Relaxed structures: Im-3m Mo(110) on P63/mmc Cr2AlC(0001)

13 cells of Mo(110) on 13 of Cr2AlC(0001), with [1-12] along [5-4-10]; the film is strained by +1.8% and −3.2% in the plane and +0.4% along its normal. The learned potential PET-MAD placed the film on the substrate, for up to three pairs of terminations. DFT then relaxed up to 6 Å on each side of the interface, with the rest of the substrate held and the rest of the film rigid, and the same atoms of each slab alone.

The interface (Al26C26Cr52Mo78), relaxed in r2SCAN+rVV10:
182
Lattice="-1.4121 7.3376 0 -11.2969 -4.8917 0 0 0 38.4" pbc="T T F"
Al -11.302 -3.255 7.222
Al -8.478 -3.255 7.222
Al -9.89 -0.809 7.222
Al -7.065 -0.809 7.222
Al -4.241 -0.809 7.222
Al -11.302 1.637 7.222
Al -8.477 1.637 7.222
Al -5.653 1.637 7.222
Al -2.829 1.637 7.222
Al -7.065 4.082 7.222
Al -4.241 4.082 7.222
Al -1.417 4.082 7.222
Al -2.829 6.528 7.222
Cr -9.885 -4.074 9.398
Cr -11.297 -1.628 9.398
Cr -8.473 -1.628 9.398
Cr -5.649 -1.628 9.398
Cr -9.885 0.818 9.398
Cr -7.061 0.818 9.398
Cr -4.237 0.818 9.398
Cr -1.412 0.818 9.398
Cr -8.473 3.264 9.398
Cr -5.649 3.264 9.398
Cr -2.824 3.264 9.398
Cr -4.237 5.71 9.398
Cr -1.412 5.71 9.398
C -9.885 -2.442 10.455
C -7.061 -2.442 10.455
C -11.297 0.004 10.455
C -8.473 0.004 10.455
C -5.649 0.004 10.455
C -2.824 0.004 10.455
C 0 0.004 10.455
C -9.885 2.45 10.455
C -7.061 2.45 10.455
C -4.236 2.45 10.455
C -1.412 2.45 10.455
C -5.649 4.895 10.455
C -2.824 4.895 10.455
Cr -11.296 -3.259 11.537
Cr -8.472 -3.259 11.537
Cr -9.884 -0.813 11.537
Cr -7.06 -0.813 11.537
Cr -4.235 -0.813 11.537
Cr -11.296 1.633 11.537
Cr -8.472 1.633 11.537
Cr -5.647 1.633 11.537
Cr -2.823 1.633 11.537
Cr -7.06 4.079 11.537
Cr -4.235 4.079 11.537
Cr -1.411 4.079 11.537
Cr -2.823 6.525 11.537
Al -9.875 -4.085 13.619
Al -11.299 -1.634 13.618
Al -8.473 -1.642 13.625
Al -5.66 -1.624 13.62
Al -9.881 0.803 13.62
Al -7.067 0.811 13.615
Al -4.246 0.825 13.609
Al -1.411 0.818 13.611
Al -8.475 3.256 13.621
Al -5.665 3.273 13.61
Al -2.841 3.275 13.607
Al -4.249 5.722 13.612
Al -1.417 5.71 13.617
Cr -11.258 -3.28 15.694
Cr -8.463 -3.286 15.727
Cr -9.882 -0.849 15.714
Cr -7.077 -0.818 15.723
Cr -4.266 -0.784 15.701
Cr -11.297 1.596 15.707
Cr -8.471 1.611 15.717
Cr -5.658 1.654 15.696
Cr -2.811 1.657 15.68
Cr -7.084 4.103 15.714
Cr -4.274 4.121 15.695
Cr -1.426 4.067 15.686
Cr -2.846 6.527 15.704
C -1.409 2.442 16.744
C -4.245 2.486 16.722
C -9.874 -2.49 16.793
C -7.072 -2.449 16.806
C -11.329 -0.031 16.773
C -8.473 -0.004 16.804
C -5.645 0.041 16.783
C -2.818 0.043 16.761
C -12.688 2.419 16.763
C -9.854 2.411 16.775
C -7.046 2.467 16.763
C -5.684 4.927 16.788
C -2.891 4.896 16.771
Cr -11.297 -1.674 17.842
Cr -9.921 0.765 17.834
Cr -7.05 0.84 17.845
Cr -1.347 0.845 17.809
Cr -4.202 0.888 17.81
Cr -5.647 3.287 17.84
Cr -2.855 3.262 17.821
Cr -1.475 5.664 17.802
Cr -4.315 5.786 17.849
Cr -9.834 -4.145 17.874
Cr -8.509 -1.648 17.878
Cr -5.703 -1.582 17.876
Cr -8.44 3.244 17.879
Mo -1.476 3.377 20.042
Mo -10.589 -3.495 20.085
Mo -7.809 -3.01 20.065
Mo -10.016 -0.885 20.088
Mo -7.312 -0.423 20.09
Mo -4.647 0.064 20.083
Mo -2.02 0.693 20.092
Mo -12.278 1.154 20.095
Mo -9.632 1.74 20.11
Mo -6.942 2.195 20.122
Mo -4.236 2.7 20.095
Mo -6.448 4.778 20.072
Mo -3.675 5.326 20.099
Mo -11.65 -2.562 22.309
Mo -8.933 -2 22.311
Mo -6.221 -1.47 22.313
Mo -3.504 -0.923 22.321
Mo -0.779 -0.308 22.32
Mo -11.195 0.084 22.326
Mo -8.486 0.631 22.34
Mo -5.78 1.16 22.335
Mo -3.074 1.731 22.312
Mo -10.765 2.727 22.323
Mo -8.051 3.265 22.326
Mo -5.335 3.8 22.329
Mo -2.607 4.377 22.317
Mo -10.504 -3.605 24.542
Mo -7.788 -3.045 24.543
Mo -10.067 -0.974 24.543
Mo -4.64 0.147 24.544
Mo -1.922 0.712 24.535
Mo -12.345 1.098 24.539
Mo -9.632 1.661 24.549
Mo -4.2 2.78 24.532
Mo -1.487 3.35 24.525
Mo -6.482 4.852 24.546
Mo -3.762 5.417 24.546
Mo -7.354 -0.414 24.552
Mo -6.919 2.221 24.55
Mo -11.641 -2.577 26.774
Mo -8.926 -2.013 26.774
Mo -6.21 -1.448 26.774
Mo -3.494 -0.884 26.774
Mo -0.779 -0.319 26.774
Mo -11.207 0.057 26.774
Mo -8.491 0.621 26.774
Mo -5.776 1.186 26.774
Mo -3.06 1.75 26.774
Mo -10.772 2.691 26.774
Mo -8.057 3.256 26.774
Mo -5.341 3.82 26.774
Mo -2.625 4.384 26.774
Mo -10.497 -3.611 29.007
Mo -7.781 -3.047 29.007
Mo -10.062 -0.977 29.007
Mo -7.347 -0.413 29.007
Mo -4.631 0.152 29.007
Mo -1.915 0.716 29.007
Mo -12.343 1.092 29.007
Mo -9.628 1.657 29.007
Mo -6.912 2.221 29.007
Mo -4.196 2.786 29.007
Mo -1.481 3.35 29.007
Mo -6.478 4.855 29.007
Mo -3.762 5.42 29.007
Mo -11.636 -2.574 31.14
Mo -8.921 -2.01 31.14
Mo -6.205 -1.445 31.14
Mo -3.489 -0.881 31.14
Mo -0.774 -0.316 31.14
Mo -11.202 0.06 31.14
Mo -8.486 0.625 31.14
Mo -5.771 1.189 31.14
Mo -3.055 1.753 31.14
Mo -10.767 2.694 31.14
Mo -8.052 3.259 31.14
Mo -5.336 3.823 31.14
Mo -2.62 4.387 31.14

The strained slab of Im-3m Mo(110) alone (Mo78), relaxed in r2SCAN+rVV10:
78
Lattice="-1.4121 7.3376 0 -11.2969 -4.8917 0 0 0 24" pbc="T T F"
Mo -10.534 -3.61 6.525
Mo -7.819 -3.046 6.525
Mo -10.1 -0.976 6.525
Mo -7.384 -0.411 6.525
Mo -4.669 0.153 6.525
Mo -1.953 0.717 6.525
Mo -12.381 1.094 6.525
Mo -9.665 1.658 6.525
Mo -6.95 2.223 6.525
Mo -4.234 2.787 6.525
Mo -1.519 3.351 6.525
Mo -6.515 4.856 6.525
Mo -3.8 5.421 6.525
Mo -11.677 -2.577 8.657
Mo -8.961 -2.012 8.657
Mo -6.246 -1.448 8.657
Mo -3.53 -0.883 8.657
Mo -0.815 -0.319 8.657
Mo -11.242 0.057 8.657
Mo -8.527 0.622 8.657
Mo -5.811 1.186 8.657
Mo -3.096 1.751 8.657
Mo -10.808 2.691 8.657
Mo -8.092 3.256 8.657
Mo -5.377 3.82 8.657
Mo -2.661 4.385 8.657
Mo -10.54 -3.612 10.893
Mo -7.824 -3.048 10.893
Mo -10.105 -0.978 10.893
Mo -7.39 -0.414 10.893
Mo -4.674 0.151 10.893
Mo -1.958 0.715 10.893
Mo -12.386 1.091 10.893
Mo -9.671 1.656 10.893
Mo -6.955 2.22 10.893
Mo -4.239 2.785 10.893
Mo -1.524 3.349 10.893
Mo -6.521 4.854 10.893
Mo -3.805 5.419 10.893
Mo -11.683 -2.578 13.11
Mo -8.967 -2.013 13.11
Mo -6.252 -1.449 13.11
Mo -3.536 -0.884 13.11
Mo -0.821 -0.32 13.11
Mo -11.249 0.056 13.11
Mo -8.533 0.621 13.11
Mo -5.817 1.185 13.11
Mo -3.102 1.75 13.11
Mo -10.814 2.69 13.11
Mo -8.098 3.255 13.11
Mo -5.383 3.819 13.11
Mo -2.667 4.384 13.11
Mo -10.538 -3.612 15.343
Mo -7.823 -3.048 15.343
Mo -10.104 -0.978 15.343
Mo -7.388 -0.414 15.343
Mo -4.673 0.151 15.343
Mo -1.957 0.715 15.343
Mo -12.385 1.092 15.343
Mo -9.669 1.656 15.343
Mo -6.954 2.22 15.343
Mo -4.238 2.785 15.343
Mo -1.523 3.349 15.343
Mo -6.519 4.854 15.343
Mo -3.804 5.419 15.343
Mo -11.678 -2.575 17.475
Mo -8.962 -2.01 17.475
Mo -6.247 -1.446 17.475
Mo -3.531 -0.881 17.475
Mo -0.816 -0.317 17.475
Mo -11.244 0.059 17.475
Mo -8.528 0.624 17.475
Mo -5.812 1.188 17.475
Mo -3.097 1.753 17.475
Mo -10.809 2.693 17.475
Mo -8.093 3.258 17.475
Mo -5.378 3.822 17.475
Mo -2.662 4.387 17.475

The interface (Al26C26Cr52Mo78), relaxed in r2SCAN+rVV10:
182
Lattice="-1.4121 7.3376 0 -11.2969 -4.8917 0 0 0 38.4" pbc="T T F"
Cr -11.295 -3.261 7.25
Cr -8.47 -3.261 7.25
Cr -9.883 -0.815 7.25
Cr -7.058 -0.815 7.25
Cr -4.234 -0.815 7.25
Cr -11.295 1.631 7.25
Cr -8.47 1.631 7.25
Cr -5.646 1.631 7.25
Cr -2.822 1.631 7.25
Cr -7.058 4.077 7.25
Cr -4.234 4.077 7.25
Cr -1.41 4.077 7.25
Cr -2.822 6.523 7.25
C -11.295 -4.89 8.261
C -9.883 -2.445 8.261
C -7.059 -2.445 8.261
C -11.295 0.001 8.261
C -8.471 0.001 8.261
C -5.647 0.001 8.261
C -2.823 0.001 8.261
C -9.883 2.447 8.261
C -7.059 2.447 8.261
C -4.235 2.447 8.261
C -1.411 2.447 8.261
C -5.647 4.893 8.261
C -2.823 4.893 8.261
Cr -9.881 -4.075 9.355
Cr -11.293 -1.629 9.355
Cr -8.469 -1.629 9.355
Cr -5.645 -1.629 9.355
Cr -9.881 0.816 9.355
Cr -7.057 0.816 9.355
Cr -4.232 0.816 9.355
Cr -1.408 0.817 9.355
Cr -8.469 3.262 9.355
Cr -5.645 3.262 9.355
Cr -2.82 3.262 9.355
Cr -4.232 5.708 9.355
Cr -1.408 5.708 9.355
Al -11.297 -3.261 11.454
Al -8.473 -3.261 11.454
Al -9.885 -0.815 11.454
Al -7.061 -0.815 11.454
Al -4.236 -0.815 11.454
Al -11.297 1.631 11.454
Al -8.473 1.631 11.454
Al -5.649 1.631 11.454
Al -2.824 1.631 11.454
Al -7.061 4.076 11.454
Al -4.236 4.076 11.454
Al -1.412 4.076 11.454
Al -2.824 6.522 11.454
Cr -9.886 -4.066 13.543
Cr -11.295 -1.627 13.54
Cr -8.485 -1.619 13.537
Cr -5.655 -1.631 13.524
Cr -9.899 0.827 13.532
Cr -7.065 0.825 13.518
Cr -4.225 0.806 13.514
Cr -1.399 0.806 13.53
Cr -8.48 3.278 13.533
Cr -5.643 3.261 13.522
Cr -2.813 3.253 13.526
Cr -4.234 5.692 13.526
Cr -1.417 5.702 13.536
C -9.884 -2.436 14.625
C -7.064 -2.427 14.61
C -11.306 0.005 14.612
C -8.486 0.02 14.596
C -5.648 0.003 14.582
C -2.819 -0.015 14.593
C -4.22 2.43 14.587
C -1.396 2.433 14.605
C -9.89 2.466 14.614
C -7.056 2.459 14.594
C -5.647 4.885 14.596
C -2.825 4.875 14.606
C -1.414 7.334 14.615
Cr -7.069 -0.782 15.648
Cr -4.239 -0.82 15.643
Cr -5.637 1.632 15.637
Cr -8.472 1.653 15.645
Cr -11.288 -3.264 15.687
Cr -8.466 -3.236 15.687
Cr -9.893 -0.794 15.677
Cr -11.303 1.639 15.671
Cr -2.805 1.614 15.652
Cr -4.238 4.044 15.662
Cr -7.06 4.085 15.664
Cr -1.416 4.056 15.675
Cr -2.831 6.501 15.667
Al -5.817 -1.453 17.733
Al -4.064 0.738 17.692
Al -9.833 0.919 17.722
Al -6.998 1.001 17.711
Al -4.371 5.561 17.693
Al -1.425 5.586 17.724
Al -9.777 -4.108 17.843
Al -11.332 -1.674 17.804
Al -8.565 -1.462 17.799
Al -1.234 0.615 17.814
Al -2.816 3.121 17.782
Al -5.674 3.239 17.761
Al -8.448 3.366 17.822
Mo -10.661 -2.977 20.112
Mo -7.879 -2.505 20.113
Mo -10.169 -0.39 20.076
Mo -7.477 0.1 20.113
Mo -4.835 0.784 20.148
Mo -2.147 1.428 20.107
Mo -12.474 1.776 20.117
Mo -9.747 2.246 20.107
Mo -7.042 2.788 20.107
Mo -4.318 3.49 20.096
Mo -1.597 4.032 20.08
Mo -3.86 6.136 20.149
Mo -5.136 -1.91 20.16
Mo -9.486 -4.026 22.335
Mo -11.779 -1.945 22.324
Mo -9.066 -1.414 22.327
Mo -6.346 -0.853 22.336
Mo -3.622 -0.243 22.334
Mo -0.899 0.333 22.338
Mo -11.322 0.681 22.327
Mo -8.616 1.222 22.326
Mo -5.909 1.804 22.332
Mo -3.194 2.396 22.331
Mo -8.179 3.86 22.34
Mo -5.452 4.447 22.34
Mo -2.735 5.033 22.332
Mo -7.482 0.203 24.549
Mo -10.627 -2.989 24.561
Mo -7.915 -2.432 24.559
Mo -5.193 -1.86 24.561
Mo -10.196 -0.357 24.552
Mo -4.763 0.773 24.553
Mo -2.045 1.344 24.556
Mo -12.47 1.719 24.559
Mo -9.76 2.274 24.557
Mo -7.043 2.838 24.557
Mo -4.325 3.412 24.556
Mo -1.609 3.978 24.555
Mo -3.886 6.05 24.557
Mo -9.487 -4.024 26.782
Mo -11.768 -1.954 26.782
Mo -9.052 -1.39 26.782
Mo -6.337 -0.825 26.782
Mo -3.621 -0.261 26.782
Mo -0.905 0.304 26.782
Mo -11.333 0.68 26.782
Mo -8.618 1.244 26.782
Mo -5.902 1.809 26.782
Mo -3.187 2.373 26.782
Mo -8.183 3.878 26.782
Mo -5.468 4.443 26.782
Mo -2.752 5.007 26.782
Mo -10.623 -2.989 29.016
Mo -7.908 -2.424 29.016
Mo -5.192 -1.86 29.016
Mo -10.189 -0.355 29.016
Mo -7.473 0.21 29.016
Mo -4.758 0.774 29.016
Mo -2.042 1.339 29.016
Mo -12.47 1.715 29.016
Mo -9.754 2.279 29.016
Mo -7.039 2.844 29.016
Mo -4.323 3.408 29.016
Mo -1.608 3.973 29.016
Mo -3.889 6.042 29.016
Mo -9.482 -4.021 31.148
Mo -11.763 -1.951 31.148
Mo -9.047 -1.387 31.148
Mo -6.332 -0.822 31.148
Mo -3.616 -0.258 31.148
Mo -0.9 0.307 31.148
Mo -11.328 0.683 31.148
Mo -8.613 1.247 31.148
Mo -5.897 1.812 31.148
Mo -3.182 2.376 31.148
Mo -8.178 3.881 31.148
Mo -5.463 4.446 31.148
Mo -2.747 5.01 31.148
